Relaxed surfaces of Mg2Ni3Si (R-3m)

Miller indices refer to the conventional cell with roughly a = 4.9 Å, c = 11.0 Å. A slab's termination, or an adsorbate's site, needn't be the most stable one. Unless it was free, the lattice is the bulk crystal's, which may come from another functional.

A (0001) slab (12 Mg, 18 Ni and 6 Si atoms), relaxed in RPBE:
36
Lattice="5.054 0 0 0 8.7538 0 0 0 25.4756" pbc="T T F"
Si 0 8.724 7.298
Mg 2.527 1.436 7.621
Mg 0 5.825 7.704
Ni 0 1.521 8.956
Ni 1.295 7.973 9.018
Ni 3.759 7.973 9.018
Ni 1.287 3.673 9.055
Ni 3.767 3.673 9.055
Ni 2.527 5.791 9.104
Mg 2.527 1.456 10.411
Mg 0 5.833 10.464
Si 0 2.955 10.854
Si 2.527 7.255 10.911
Mg 0 0.006 11.314
Mg 2.527 4.36 11.352
Ni 2.527 0 12.738
Ni 1.253 2.178 12.71
Ni 3.801 2.178 12.71
Ni 0 4.377 12.738
Ni 1.253 6.576 12.766
Ni 3.801 6.576 12.766
Mg 2.527 4.394 14.123
Mg 0 8.748 14.162
Si 2.527 1.498 14.565
Si 0 5.799 14.622
Mg 0 2.921 15.011
Mg 2.527 7.298 15.064
Ni 2.527 2.963 16.371
Ni 1.287 5.081 16.421
Ni 3.767 5.081 16.421
Ni 1.295 0.781 16.458
Ni 3.759 0.781 16.458
Ni 0 7.233 16.519
Mg 0 2.929 17.772
Mg 2.527 7.318 17.855
Si 0 0.03 18.177

A (0001) slab with S added as an adsorbate (24 Mg, 36 Ni, 1 S and 12 Si atoms), relaxed in RPBE with the first 42 atoms held:
73
Lattice="5.054 8.7538 0 -5.054 8.7538 0 0 0 25.4756" pbc="T T F"
Si 0 8.724 6.048
Si 0 17.478 6.048
Mg -2.527 10.189 6.371
Mg 2.527 10.189 6.371
Mg 0 5.825 6.454
Mg 0 14.578 6.454
Ni 0 1.521 7.706
Ni 0 10.275 7.706
Ni -1.287 3.673 7.805
Ni 1.287 3.673 7.805
Ni -3.759 7.973 7.768
Ni -1.295 7.973 7.768
Ni 1.295 7.973 7.768
Ni 3.759 7.973 7.768
Ni -1.287 12.427 7.805
Ni 1.287 12.427 7.805
Ni -2.527 5.791 7.854
Ni 2.527 5.791 7.854
Mg 0 5.833 9.214
Mg -2.527 10.209 9.161
Mg 2.527 10.209 9.161
Mg 0 14.587 9.214
Si 0 2.955 9.604
Si 0 11.709 9.604
Si -2.527 7.255 9.661
Si 2.527 7.255 9.661
Mg 0 0.006 10.064
Mg 0 8.76 10.064
Mg -2.527 13.114 10.102
Mg 2.527 13.114 10.102
Ni -1.253 2.178 11.46
Ni 1.253 2.178 11.46
Ni 0 4.377 11.488
Ni -1.253 6.576 11.516
Ni 1.253 6.576 11.516
Ni -2.527 8.754 11.488
Ni 2.527 8.754 11.488
Ni -1.253 10.931 11.46
Ni 1.253 10.931 11.46
Ni 0 13.131 11.488
Ni -1.253 15.33 11.516
Ni 1.253 15.33 11.516
Mg -2.527 4.39 12.868
Mg 2.527 4.392 12.904
Mg 0 8.749 12.902
Mg 0 17.503 12.902
Si -2.527 10.263 13.314
Si 2.527 10.253 13.318
Si 0.005 5.796 13.37
Si -0.005 14.55 13.37
Mg -0.011 2.917 13.767
Mg -2.527 7.302 13.806
Mg 2.527 7.31 13.819
Mg 0.011 11.67 13.767
Ni 2.527 11.714 15.137
Ni -1.303 5.082 15.161
Ni 1.233 5.116 15.229
Ni -3.767 9.519 15.198
Ni -1.287 9.519 15.198
Ni 1.295 9.534 15.219
Ni 3.759 9.534 15.219
Ni -2.527 11.661 15.176
Ni 1.303 13.836 15.161
Ni -1.233 13.87 15.229
Ni -0.027 7.252 15.255
Ni 0.027 16.005 15.255
Mg 0.01 2.929 16.558
Mg -2.527 7.314 16.607
Mg 2.527 7.316 16.645
Mg -0.01 11.683 16.558
Si 0.003 0.025 16.932
Si -0.003 8.779 16.932
S -2.527 13.11 16.917

A (0001) slab with S added as an adsorbate (24 Mg, 36 Ni, 1 S and 12 Si atoms), relaxed in RPBE with the first 42 atoms held:
73
Lattice="5.054 8.7538 0 -5.054 8.7538 0 0 0 25.4756" pbc="T T F"
Si 0 8.724 6.048
Si 0 17.478 6.048
Mg -2.527 10.189 6.371
Mg 2.527 10.189 6.371
Mg 0 5.825 6.454
Mg 0 14.578 6.454
Ni 0 1.521 7.706
Ni 0 10.275 7.706
Ni -1.287 3.673 7.805
Ni 1.287 3.673 7.805
Ni -3.759 7.973 7.768
Ni -1.295 7.973 7.768
Ni 1.295 7.973 7.768
Ni 3.759 7.973 7.768
Ni -1.287 12.427 7.805
Ni 1.287 12.427 7.805
Ni -2.527 5.791 7.854
Ni 2.527 5.791 7.854
Mg 0 5.833 9.214
Mg -2.527 10.209 9.161
Mg 2.527 10.209 9.161
Mg 0 14.587 9.214
Si 0 2.955 9.604
Si 0 11.709 9.604
Si -2.527 7.255 9.661
Si 2.527 7.255 9.661
Mg 0 0.006 10.064
Mg 0 8.76 10.064
Mg -2.527 13.114 10.102
Mg 2.527 13.114 10.102
Ni -1.253 2.178 11.46
Ni 1.253 2.178 11.46
Ni 0 4.377 11.488
Ni -1.253 6.576 11.516
Ni 1.253 6.576 11.516
Ni -2.527 8.754 11.488
Ni 2.527 8.754 11.488
Ni -1.253 10.931 11.46
Ni 1.253 10.931 11.46
Ni 0 13.131 11.488
Ni -1.253 15.33 11.516
Ni 1.253 15.33 11.516
Mg -2.514 4.399 12.87
Mg 2.514 4.398 12.869
Mg 0 8.731 12.923
Mg 0 17.504 12.91
Si -2.532 10.244 13.306
Si 2.532 10.243 13.306
Si 0 5.807 13.409
Si 0 14.566 13.353
Mg -0.001 11.669 13.748
Mg 0 2.919 13.774
Mg -2.528 7.291 13.825
Mg 2.528 7.292 13.825
Ni -2.495 11.71 15.098
Ni 2.496 11.711 15.097
Ni -1.267 13.828 15.138
Ni 1.266 13.828 15.139
Ni -1.307 9.521 15.208
Ni 1.308 9.521 15.21
Ni -3.767 9.552 15.206
Ni 3.768 9.551 15.207
Ni -1.322 5.089 15.253
Ni 1.321 5.088 15.251
Ni 0 15.994 15.259
Ni -0.001 7.267 15.36
Mg 0.004 11.724 16.508
Mg -0.006 2.89 16.581
Mg -2.536 7.365 16.629
Mg 2.535 7.367 16.63
Si 0.001 0.025 16.938
S 0.002 5.489 17.009
Si 0 8.946 16.969
